Relaxed structures: amorphous SiO2/HfO2 with an oxide layer of 75% Sc and 25% Ce

Each slab has the added oxide between SiO2 below and HfO2 above. Learned potentials melted, quenched and relaxed it. DFT then relaxed only its middle, for up to 12 steps.

A slab (Ce2Hf24O109Sc6Si24), relaxed in r2SCAN:
165
Lattice="10.5 0 0 0 10.5 0 0 0 29" pbc="T T F"
O 7.251 0.693 5.434
O 4.544 0.043 5.517
O 0.292 7.362 5.464
O 9.718 9.804 5.549
O 1.915 9.595 5.589
O 3.735 7.748 5.659
O 5.562 2.706 5.907
O 0.119 4.393 5.882
Si 0.486 8.895 6.034
Si 3.477 9.357 6.039
Si 5.759 1.071 6.071
Si 8.717 0.44 6.165
O 9.642 1.796 6.164
O 4.323 5.068 6.164
Si 0.344 5.976 6.361
Si 3.5 6.407 6.621
Si 5.507 4.121 6.779
O 1.92 6.02 6.838
Si 10.071 3.192 6.876
O 6.832 5.11 6.911
O 9.479 6.137 7.29
O 8.721 3.647 7.641
O 8.28 10.356 7.637
O 5.866 0.78 7.667
O 0.529 8.757 7.668
O 3.595 9.379 7.668
Si 8.234 5.179 7.778
O 4.152 6.838 8.048
O 0.654 3.058 8.092
O 6.113 8.684 8.053
O 5.189 3.599 8.287
Si 6.819 10.139 8.32
Si 4.563 8.34 8.472
O 0.574 0.648 8.664
Si 0.458 9.596 9.04
Si 0.393 2.117 9.345
O 8.141 5.135 9.408
O 9.563 9.292 9.792
O 9.431 2.5 9.916
Si 5.383 3.549 9.915
O 6.815 10.376 9.934
O 6.862 2.895 10.027
O 4.211 8.434 10.035
O 1.659 9.009 9.998
Si 8.289 3.645 10.176
O 1.521 2.461 10.4
O 4.192 2.636 10.568
Si 2.774 8.058 10.749
O 2.405 6.491 10.832
O 5.471 4.893 10.873
Si 2.788 2.531 11.384
Si 9.613 8.973 11.374
Si 6.965 10.48 11.546
O 9.875 7.439 11.642
O 8.563 4.131 11.697
O 8.103 9.302 11.981
O 0.108 10.144 11.95
O 2.667 1.019 12.096
O 7.556 1.338 12.123
O 3.028 8.4 12.326
O 2.537 3.727 12.439
Si 5.849 5.325 12.424
O 5.744 9.961 12.484
Sc 9.041 5.94 12.613
O 7.034 6.443 12.575
Sc 2.526 5.782 12.653
Si 1.185 0.537 12.75
Sc 7.906 2.868 13.239
O 4.497 5.858 13.185
O 0.469 1.881 13.289
O 6.213 4.01 13.376
Sc 3.947 9.651 13.424
O 0.739 6.215 13.678
Sc 7.321 8.576 13.823
O 1.79 10.096 13.895
O 9.184 4.279 14.159
O 8.954 7.338 14.264
O 5.428 8.344 14.53
Ce 1.262 3.156 14.839
O 2.733 4.634 14.943
Si 10.427 6.947 14.874
O 8.04 10.046 14.994
O 7.987 2.221 15.32
Ce 4.775 4.913 15.4
O 2.647 1.766 15.543
O 3.523 9.519 15.64
O 0.578 8.098 15.817
Sc 1.486 9.963 15.792
Si 8.612 0.773 15.854
O 10.29 0.985 15.886
O 6.776 5.447 15.889
Si 4.63 8.372 15.938
Hf 8.452 4.359 15.995
O 10.081 5.776 16.024
O 3.743 7.003 16.165
O 4.633 3.461 17.089
O 5.641 8.468 17.213
O 8.552 0.475 17.528
Hf 3.393 1.906 17.484
O 9.173 3.197 17.476
O 1.41 2.88 17.564
O 1.649 0.295 17.715
O 4.816 0.594 17.654
O 1.612 5.501 17.762
O 8.418 5.553 17.842
Hf 10.307 6.661 17.89
Hf 10.396 1.61 18.039
O 5.059 5.89 18.036
O 8.827 8.065 18.148
Hf 3.126 6.778 18.157
Hf 6.868 6.938 18.195
O 1.249 7.938 18.508
O 3.577 8.49 19.093
Hf 5.14 9.864 19.137
O 6.793 3.206 19.151
Hf 5.103 4.203 19.211
Hf 8.357 9.738 19.242
O 3.355 3.067 19.277
Hf 1.563 4.124 19.279
Hf 8.535 4.101 19.319
Hf 1.828 9.642 19.357
O 6.722 8.446 19.475
O 10.31 0.104 19.615
O 10.337 2.915 19.655
O 10.31 5.591 19.666
O 3.359 0.392 19.808
O 6.829 0.419 19.77
O 3.224 5.579 19.785
O 6.87 5.672 19.802
O 1.574 4.441 21.405
O 5.073 4.439 21.403
O 8.57 4.442 21.406
O 1.575 9.692 21.402
O 5.072 9.688 21.404
O 8.57 9.691 21.401
O 1.574 1.718 21.598
O 5.072 1.715 21.598
O 8.572 1.718 21.597
O 1.572 6.967 21.596
O 5.072 6.964 21.598
O 8.572 6.966 21.597
Hf 3.322 0.601 21.889
Hf 6.822 0.601 21.888
Hf 10.322 0.604 21.885
Hf 3.321 5.851 21.886
Hf 6.821 5.851 21.889
Hf 10.321 5.852 21.889
Hf 1.574 3.187 22.989
Hf 5.073 3.186 22.987
Hf 8.572 3.186 22.988
Hf 1.573 8.437 22.985
Hf 5.073 8.434 22.987
Hf 8.572 8.437 22.985
O 3.322 2.037 23.416
O 6.823 2.037 23.414
O 10.322 2.039 23.413
O 3.323 4.478 23.36
O 6.82 4.478 23.361
O 10.322 4.48 23.362
O 3.321 7.286 23.411
O 6.822 7.287 23.414
O 10.322 7.29 23.413
O 3.322 9.727 23.361
O 6.823 9.728 23.36
O 10.321 9.73 23.354

A slab (Ce2Hf24O109Sc6Si24), relaxed in r2SCAN:
165
Lattice="10.5 0 0 0 10.5 0 0 0 29" pbc="T T F"
O 6.674 5.241 5.244
O 9.338 4.465 5.385
O 5.724 2.921 5.488
O 8.583 6.984 5.474
O 5.652 0.36 5.618
O 3.814 4.537 5.699
O 0.122 8.522 5.716
O 7.84 9.416 5.712
O 0.932 2.723 5.761
Si 5.435 4.437 5.943
Si 8.158 5.497 5.874
O 5.369 8.294 5.864
O 1.144 0.239 5.959
O 3.397 1.702 6.051
O 3.029 6.829 6.08
Si 9.041 8.372 6.13
Si 5.002 1.686 6.234
Si 0.051 3.935 6.339
Si 6.322 9.556 6.278
Si 1.845 1.586 6.461
O 1.177 5.092 6.561
O 2.973 9.179 6.605
Si 1.333 9.261 6.562
Si 2.759 5.348 6.662
Si 4.019 7.942 6.696
O 5.596 4.886 7.505
O 8.157 5.403 7.501
O 9.838 3.473 7.733
O 5.412 1.902 7.779
O 8.956 8.503 7.752
O 6.14 9.698 7.896
O 1.737 1.59 8.081
O 4.577 7.365 8.133
O 0.969 8.95 8.119
O 3.217 5.222 8.245
Si 8.679 4.283 8.552
Si 4.744 5.787 8.558
O 9.903 0.354 8.814
Si 9.995 9.21 8.764
O 7.448 3.324 9.01
Si 0.699 1.193 9.231
Si 6.283 2.111 9.184
Si 6.356 9.576 9.483
O 6.817 0.639 9.75
O 9.383 5.082 9.821
O 7.295 8.255 9.876
O 5.453 6.069 9.999
O 0.23 2.451 10.127
O 1.554 0.242 10.186
O 9.988 8.671 10.24
O 5.277 2.518 10.418
O 5.132 8.899 10.4
O 2.779 2.992 10.711
Si 6.031 7.498 10.685
Si 1.263 2.946 11.261
Si 4.033 2.188 11.409
Si 9.938 5.312 11.354
O 3.61 0.578 11.591
Si 2.027 0.174 11.71
O 0.745 4.389 11.694
Si 10.45 8.453 11.748
O 10.427 6.819 11.839
O 1.368 9.231 12.125
O 6.388 7.104 12.201
O 8.76 4.852 12.344
O 1.375 1.657 12.398
O 9.322 9.178 12.668
O 4.072 2.665 12.954
Ce 7.424 5.791 13.65
O 2.48 0.087 14.227
O 6.143 4.32 14.174
Si 8.778 9.174 14.195
Hf 2.644 2.162 14.286
O 7.452 10.096 14.423
O 1.359 3.667 14.478
O 8.682 7.594 14.607
O 1.612 7.927 14.663
Si 2.52 9.184 15.076
O 9.94 9.631 15.233
O 4.139 8.799 15.253
Sc 0.044 7.207 15.638
O 9.337 5.295 15.677
Ce 6.018 0.336 15.848
O 4.131 2.334 15.756
Sc 5.457 4.058 15.96
O 6.702 6.12 15.969
Hf 0.358 3.905 16.143
O 1.692 1.891 16.201
O 6.791 2.355 16.209
O 4.105 5.679 16.191
Hf 5.109 7.392 16.306
Sc 0.244 0.48 16.376
O 9.596 2.221 16.446
O 1.227 5.777 16.581
O 1.982 9.59 16.595
O 6.484 8.902 16.722
Hf 8.142 5.794 17.36
Hf 3.088 2.135 17.632
O 9.524 7.417 17.706
Hf 8.025 2.436 17.77
Sc 2.783 5.505 17.783
O 4.449 0.497 17.86
O 7.175 0.521 17.912
O 4.177 3.832 17.969
O 9.376 4.197 18.03
O 6.827 4.258 17.956
O 4.038 7.642 18.021
O 9.68 10.458 17.962
O 1.57 3.638 18.067
Sc 8.016 9.107 18.247
Sc 2.94 9.509 18.399
O 6.937 7.016 18.52
O 1.89 0.858 18.733
O 1.439 5.893 19.392
O 1.368 8.932 19.441
Hf 5.713 0.554 19.533
Hf 5.448 3.843 19.535
Hf 0.186 4.145 19.538
Hf 0.212 0.252 19.605
O 6.833 2.302 19.611
Hf 0.086 7.392 19.552
Hf 5.4 7.621 19.619
O 6.673 9.28 19.729
O 9.867 2.201 19.905
O 4.268 2.196 20
O 4.597 5.707 19.993
O 9.436 5.728 20.097
O 9.384 9.104 20.079
O 4.2 9.322 20.053
O 0.192 0.462 21.695
O 5.44 0.453 21.69
O 0.185 3.971 21.691
O 5.434 3.957 21.685
O 0.193 7.476 21.702
O 5.442 7.452 21.693
O 2.911 0.46 21.887
O 8.161 0.461 21.89
O 2.905 3.96 21.878
O 8.157 3.966 21.885
O 2.912 7.463 21.89
O 8.163 7.465 21.897
Hf 4.021 2.211 22.167
Hf 9.271 2.215 22.172
Hf 4.025 5.709 22.168
Hf 9.275 5.715 22.181
Hf 4.026 9.21 22.174
Hf 9.279 9.215 22.186
Hf 1.438 0.464 23.279
Hf 6.687 0.458 23.278
Hf 1.437 3.963 23.275
Hf 6.683 3.959 23.273
Hf 1.443 7.465 23.285
Hf 6.688 7.457 23.281
O 0.137 2.222 23.645
O 5.386 2.21 23.644
O 5.39 5.702 23.647
O 2.581 2.214 23.697
O 7.828 2.211 23.697
O 0.144 5.719 23.655
O 2.587 5.709 23.696
O 7.833 5.708 23.706
O 0.143 9.223 23.666
O 2.586 9.215 23.702
O 5.391 9.206 23.651
O 7.833 9.211 23.708

A slab (Ce2Hf24O109Sc6Si24), relaxed in r2SCAN:
165
Lattice="10.5 0 0 0 10.5 0 0 0 29" pbc="T T F"
O 9.456 5.36 5.324
O 6.75 5.894 5.346
O 4.896 7.964 5.32
O 4.37 0.25 5.62
O 0.571 7.324 5.62
O 1.628 4.806 5.706
O 2.514 9.02 5.722
O 4.18 5.397 5.778
Si 5.356 6.507 5.939
Si 4.083 9.208 6.044
O 6.089 2.103 6.087
O 3.513 2.834 6.065
Si 0.357 5.767 6.059
O 0.042 10.028 6.074
Si 8.049 5.33 6.151
Si 1.043 8.726 6.281
Si 4.574 1.642 6.438
Si 3.06 4.377 6.379
O 7.927 3.803 6.659
O 8.487 1.21 6.856
Si 7.349 2.369 7.068
Si 9.803 0.37 7.278
O 8.207 6.273 7.471
O 5.62 6.753 7.522
O 4.476 9.098 7.625
O 0.142 5.611 7.68
O 1.114 8.47 7.873
O 4.504 1.344 8.043
O 0.369 1.413 7.983
O 2.906 4.525 8.002
O 9.441 9.755 8.407
Si 4.758 7.742 8.459
O 6.78 2.412 8.604
Si 9.351 6.058 8.585
O 3.315 7.041 8.625
Si 0.017 8.71 9.031
Si 5.603 1.489 9.211
Si 2.964 5.576 9.216
O 6.183 0.007 9.447
O 9.684 7.371 9.419
Si 0.664 1.847 9.537
O 8.975 4.775 9.502
O 0.761 3.496 9.795
O 5.508 8.006 9.852
O 4.164 4.932 10.106
O 9.591 1.897 10.184
O 1.855 1.127 10.301
Si 9.704 3.576 10.332
O 1.767 5.918 10.308
O 0.571 9.184 10.512
O 5.019 2.063 10.585
Si 5.787 9.44 10.585
O 7.17 9.36 11.414
Sc 3.512 1.134 11.48
O 4.497 9.823 11.464
Si 4.143 4.543 11.659
O 9.088 3.78 11.795
Si 1.831 6.111 11.911
O 2.996 3.404 12.027
Si 0.365 8.772 12.077
O 5.579 4.332 12.247
O 9.366 8.191 12.235
Sc 7.304 3.495 12.406
O 3.444 5.95 12.351
O 1.448 7.596 12.425
O 1.059 4.971 12.739
Si 7.885 8.68 12.654
O 6.914 7.479 13.141
Si 1.806 3.574 13.23
O 0.601 9.942 13.225
O 0.777 2.341 13.26
O 3.958 1.306 13.413
Sc 9.744 1.123 13.492
O 7.901 2.08 13.848
O 8.093 9.817 13.818
Ce 4.361 7.534 14.033
O 7.727 4.538 14.136
O 2.604 3.852 14.6
O 5.312 5.744 14.566
O 3.226 9.483 14.576
Si 3.968 0.484 14.748
Sc 7.313 6.394 14.762
Si 7.722 3.197 15.057
O 9.038 7.345 15.265
O 10.056 0.682 15.394
O 3.042 6.676 15.441
Hf 1.276 10.098 15.405
O 5.444 0.389 15.485
Sc 4.024 4.681 15.6
O 6.079 7.987 15.569
Sc 7.145 9.811 15.566
O 2.704 1.06 15.714
O 6.313 3.083 15.841
O 8.928 3.206 16.089
O 1.109 8.538 16.688
O 7.701 0.81 17.172
O 4.098 3.241 17.215
O 7.563 5.935 17.196
Ce 9.6 7.237 17.165
Hf 9.729 1.873 17.324
O 7.685 8.708 17.293
O 0.93 0.517 17.384
O 0.889 3.062 17.383
O 0.942 5.887 17.399
O 4.405 5.851 17.38
O 4.27 8.418 17.436
Hf 5.884 1.926 17.469
Hf 2.624 7.151 17.489
O 4.283 0.744 17.718
Hf 2.551 1.948 17.748
Hf 6.019 7.39 17.668
O 6.181 3.492 18.747
O 9.327 3.455 18.718
Hf 0.739 4.531 18.854
Hf 4.29 4.571 18.933
Hf 7.8 4.774 18.904
O 9.623 8.738 18.902
Hf 7.808 10 18.894
O 2.425 8.642 19.04
Hf 4.245 9.746 18.985
Hf 0.8 9.799 18.986
O 2.559 3.456 19.208
O 6.073 8.757 19.19
O 9.542 0.782 19.252
O 9.53 5.932 19.318
O 2.669 5.996 19.303
O 2.479 0.716 19.424
O 6.197 0.81 19.351
O 6.056 6.029 19.377
O 0.81 4.865 21.017
O 4.317 4.865 21.019
O 7.811 4.862 21.02
O 0.81 10.114 21.016
O 4.32 10.114 21.018
O 7.811 10.113 21.021
O 0.81 2.138 21.209
O 4.312 2.14 21.211
O 7.809 2.138 21.217
O 0.812 7.389 21.209
O 4.314 7.389 21.212
O 7.813 7.388 21.214
Hf 2.562 1.026 21.5
Hf 6.061 1.022 21.506
Hf 9.56 1.023 21.503
Hf 2.563 6.275 21.5
Hf 6.063 6.273 21.504
Hf 9.561 6.274 21.502
Hf 0.811 3.609 22.598
Hf 4.312 3.609 22.601
Hf 7.811 3.608 22.604
Hf 0.814 8.859 22.599
Hf 4.316 8.859 22.601
Hf 7.814 8.858 22.603
O 2.56 2.461 23.024
O 6.059 2.458 23.031
O 9.562 2.461 23.028
O 2.561 4.901 22.97
O 6.061 4.899 22.977
O 9.56 4.901 22.975
O 2.563 7.711 23.026
O 6.064 7.708 23.03
O 9.565 7.711 23.026
O 6.062 10.149 22.979
O 2.563 10.152 22.969
O 9.562 10.151 22.976

A slab (Ce2Hf24O109Sc6Si24), relaxed in r2SCAN:
165
Lattice="10.5 0 0 0 10.5 0 0 0 29" pbc="T T F"
O 3.771 7.743 5.391
O 9.585 5.311 5.494
O 9.465 2.635 5.617
O 9.933 0.17 5.669
O 1.26 6.575 5.668
O 5.697 9.625 5.671
O 1.648 9.165 5.769
O 7.476 1.032 6.032
O 9.752 8.157 6.047
Si 2.315 7.725 6.087
Si 10.224 6.617 6.232
O 6.062 6.858 6.162
Si 5.131 8.196 6.178
Si 9.016 1.282 6.385
O 4.958 1.707 6.368
Si 9.757 3.975 6.422
Si 0.182 9.459 6.385
Si 6.038 0.501 6.494
O 5.662 4.224 6.736
O 0.708 3.971 7.14
Si 4.71 3.021 7.306
O 3.136 3.356 7.334
Si 5.891 5.716 7.336
O 8.655 4.036 7.611
O 2.402 7.455 7.697
O 4.741 8.423 7.749
O 9.818 6.382 7.804
O 9.345 1.273 8.006
O 0.458 9.829 7.961
O 6.136 0.165 8.054
Si 1.774 3.389 8.205
O 4.539 5.926 8.228
O 7.151 5.95 8.325
Si 8.667 5.42 8.445
Si 3.788 7.325 8.504
O 1.317 1.88 8.636
Si 0.189 0.711 8.794
O 5.104 2.772 8.85
O 2.087 4.101 9.63
Si 6.162 0.042 9.66
O 8.987 5.473 10.028
O 3.396 7.426 10.055
O 5.811 9.039 10.096
O 10.368 0.284 10.325
O 7.562 0.56 10.355
O 5.038 0.977 10.399
O 0.952 6.361 10.434
Si 5.269 2.813 10.462
O 5.654 4.456 10.529
O 9.528 8.086 10.805
O 1.531 8.905 10.824
Si 9.903 6.475 10.921
Si 2.096 7.351 11.021
Si 2.637 4.009 11.169
Si 10.491 9.354 11.151
O 3.766 2.805 11.252
O 8.971 2.604 11.567
O 3.498 5.302 11.643
O 5.492 6.979 11.563
Si 5.484 8.58 11.632
Si 7.76 1.506 11.684
O 6.395 2.449 11.721
Si 5.14 5.434 11.715
O 1.465 3.804 12.246
O 4.114 9.323 12.185
Sc 4.205 0.92 12.342
O 9.712 5.891 12.407
O 6.693 9.107 12.521
O 2.039 7.234 12.641
O 2.283 0.834 12.688
O 0.055 9.815 12.688
Ce 0.279 1.808 12.755
O 5.927 4.955 13.043
O 8.069 0.836 13.124
Ce 7.988 4.449 13.113
Sc 2.134 9.292 13.08
Sc 0.774 5.313 13.771
O 5.35 0.775 13.947
O 10.002 3.651 14.012
Hf 6.896 9.881 14.322
O 8.078 6.093 14.611
O 0.219 1.276 14.773
O 4.246 3.364 14.757
O 0.008 7.011 14.872
O 8.754 8.901 14.912
O 7.487 3.397 15.026
O 1.726 9.292 14.962
O 6.02 8.278 15.051
Hf 5.772 2.317 15.272
Si 8.958 7.28 15.275
O 1.827 5.234 15.463
O 3.703 6.984 15.537
Hf 10.376 9.943 15.688
Sc 1.758 7.437 15.941
Hf 9.698 2.688 16.024
Sc 3.843 4.817 16.02
O 6.755 0.594 16.064
Si 5.186 7.367 16.081
O 5.767 5.845 16.365
O 9.795 4.658 16.468
Sc 7.701 5.096 16.638
O 9.298 0.73 16.809
O 8.482 7.134 16.829
O 0.42 8.754 17.114
O 0.834 2.604 17.213
O 5.451 2.756 17.189
O 5.025 8.23 17.431
O 8.24 2.905 17.532
Hf 1.14 4.79 17.561
O 3.058 4.191 17.723
O 1.617 6.73 17.824
Hf 7.449 0.851 17.917
O 7.834 9.522 18.431
O 7.83 5.455 18.644
O 5.317 0.413 18.698
Hf 8.224 7.608 18.834
O 1.429 10.389 18.778
Hf 1.169 1.751 19.019
Hf 4.881 2.388 19.019
Hf 1.262 8.417 19.044
O 0.023 4.476 19.156
Hf 4.971 8.918 19.238
Hf 8.701 3.768 19.335
O 6.813 2.305 19.622
O 3.177 8.076 19.619
O 9.839 1.972 19.726
O 3.041 2.061 19.7
O 6.429 7.604 19.733
O 10.03 7.579 19.679
O 1.321 3.511 21.358
O 4.827 3.51 21.351
O 8.325 3.511 21.354
O 1.326 8.762 21.368
O 4.828 8.763 21.368
O 8.329 8.765 21.369
O 1.325 0.984 21.555
O 4.826 0.983 21.554
O 8.326 0.984 21.562
O 1.327 6.236 21.555
O 4.827 6.236 21.551
O 8.326 6.239 21.556
Hf 3.076 2.1 21.838
Hf 6.575 2.099 21.839
Hf 10.075 2.102 21.843
Hf 3.077 7.353 21.849
Hf 6.576 7.354 21.848
Hf 10.077 7.354 21.85
Hf 1.325 4.765 22.942
Hf 4.826 4.763 22.936
Hf 8.324 4.763 22.94
Hf 1.326 10.018 22.95
Hf 4.825 10.018 22.951
Hf 8.326 10.016 22.954
O 3.077 3.472 23.307
O 6.574 3.469 23.308
O 10.072 3.471 23.315
O 3.076 8.724 23.322
O 6.577 8.721 23.323
O 10.079 8.724 23.325
O 3.075 0.667 23.372
O 6.572 0.665 23.375
O 10.077 0.667 23.376
O 3.077 5.912 23.369
O 6.573 5.911 23.369
O 10.075 5.912 23.369

A slab (Ce2Hf24O109Sc6Si24), relaxed in r2SCAN:
165
Lattice="10.5 0 0 0 10.5 0 0 0 29" pbc="T T F"
O 0.125 0.099 5.243
O 0.422 7.996 5.3
O 2.744 9.601 5.45
O 8.546 9.056 5.546
O 8.246 1.367 5.667
Si 1.164 9.407 5.708
O 8.871 6.288 5.81
Si 9.131 0.048 5.949
O 7.656 3.997 5.851
Si 9.46 7.758 6.03
O 4.395 0.877 6.399
O 6.388 6.367 6.387
O 4.925 8.612 6.464
Si 7.702 5.45 6.586
Si 3.871 9.848 6.634
Si 7.792 2.586 6.657
O 3.899 6.18 7.107
Si 5.206 7.167 7.147
O 3.931 3.467 7.211
O 6.352 2.299 7.31
O 1.158 9.436 7.32
Si 4.771 2.083 7.443
O 9.299 10.493 7.579
O 9.624 7.905 7.666
O 8.867 2.793 7.868
Si 3.706 4.853 8.043
Si 10.282 9.322 8.126
O 7.91 5.144 8.191
O 3.472 9.816 8.222
O 2.251 5.004 8.741
O 5.641 7.363 8.712
O 4.45 1.598 8.956
O 1.939 2.255 9.037
Si 8.786 3.986 8.979
Si 3.044 0.789 9.179
O 10.349 4.22 9.311
O 4.779 4.986 9.284
Si 1.413 3.753 9.493
O 0.08 9.623 9.649
Si 5.568 6.25 9.958
O 7.901 3.33 10.113
O 2.586 0.324 10.608
O 6.827 5.57 10.798
Si 10.09 10.085 11.105
O 1.41 3.914 11.2
O 4.827 7.033 11.169
O 8.578 9.538 11.236
Si 7.29 4.109 11.384
O 10.153 1.128 11.561
O 6.596 0.559 11.938
O 6.019 3.224 11.883
O 0.573 9.172 12.044
O 1.454 6.492 12.097
O 4.421 9.466 12.13
O 8.527 4.008 12.422
Si 5.127 8.072 12.37
Si 7.527 9.808 12.422
Sc 2.861 0.075 12.494
Si 1.728 4.935 12.479
Si 5.798 1.796 12.609
Sc 10.108 2.8 12.598
O 6.732 8.374 12.635
O 4.22 1.623 12.943
Si 1.062 7.882 12.872
O 3.16 4.584 13.094
O 2.416 8.615 13.449
O 0.69 4.324 13.661
O 1.547 1.433 13.843
O 4.687 7.446 13.827
O 8.243 9.962 13.866
O 0.028 7.464 14.02
O 6.53 1.871 14.073
Ce 3.045 2.961 14.541
O 9.283 2.642 14.606
Si 3.56 8.311 14.627
Si 7.644 2.682 14.915
O 7.152 4.231 14.988
Sc 7.825 8.391 15.062
O 4.161 9.703 15.173
O 2.727 7.397 15.65
O 1.241 9.501 15.581
Ce 0.258 0.641 15.738
Hf 10.46 4.293 15.748
O 4.648 5.05 15.814
Hf 0.531 7.517 15.979
O 4.058 2.043 16.08
Si 6.215 4.986 16.104
Sc 5.392 0.384 16.219
O 1.459 5.422 16.23
O 9.511 6.034 16.244
O 7.508 1.92 16.303
O 1.21 2.737 16.266
O 9.338 8.889 16.261
O 6.92 6.431 16.385
O 6.777 9.351 16.367
Sc 3.249 5.9 17.061
O 6.628 4.14 17.534
O 9.411 3.96 17.755
O 1.198 7.903 17.845
O 4.188 0.273 17.917
O 1.559 0.435 17.851
O 9.387 0.724 17.855
Sc 2.862 2.188 18.01
Hf 8.185 5.783 17.987
O 3.954 7.629 18
Hf 8.107 9.496 18.02
O 3.647 4.098 18.073
O 6.825 0.653 18.2
Hf 7.896 2.378 18.277
O 8.879 7.589 18.382
Hf 2.687 9.272 18.379
O 6.444 5.95 19.187
O 1.242 2.488 19.336
O 6.5 9.045 19.323
Hf 5.134 4.184 19.422
O 1.105 5.809 19.409
Hf 0.175 0.634 19.486
Hf 0.081 7.575 19.541
Hf 5.365 0.561 19.562
O 6.445 2.569 19.649
Hf 0.116 4.131 19.576
Hf 5.232 7.507 19.55
O 3.97 2.177 19.853
O 9.211 2.314 19.947
O 9.099 5.617 19.928
O 1.293 9.331 19.864
O 9.249 9.537 19.89
O 3.973 9.355 20.01
O 4.051 5.817 20.072
O 5.11 0.571 21.618
O 10.363 0.573 21.63
O 5.111 4.078 21.623
O 10.362 4.075 21.631
O 5.11 7.571 21.62
O 10.363 7.57 21.63
O 2.584 0.571 21.816
O 7.835 0.573 21.82
O 2.581 4.075 21.81
O 7.836 4.073 21.82
O 2.58 7.569 21.816
O 7.834 7.573 21.823
Hf 3.7 2.324 22.098
Hf 8.953 2.322 22.11
Hf 3.701 5.823 22.103
Hf 8.953 5.824 22.114
Hf 3.698 9.32 22.1
Hf 8.951 9.323 22.112
Hf 1.118 0.571 23.211
Hf 6.361 0.571 23.204
Hf 1.119 4.072 23.212
Hf 6.364 4.073 23.208
Hf 1.116 7.57 23.214
Hf 6.36 7.572 23.209
O 2.265 2.325 23.627
O 5.068 2.324 23.572
O 7.509 2.322 23.632
O 10.322 2.322 23.585
O 2.265 5.818 23.634
O 5.066 5.831 23.581
O 7.508 5.821 23.636
O 10.32 5.828 23.591
O 2.266 9.319 23.633
O 5.067 9.324 23.573
O 7.509 9.323 23.636
O 10.323 9.324 23.583
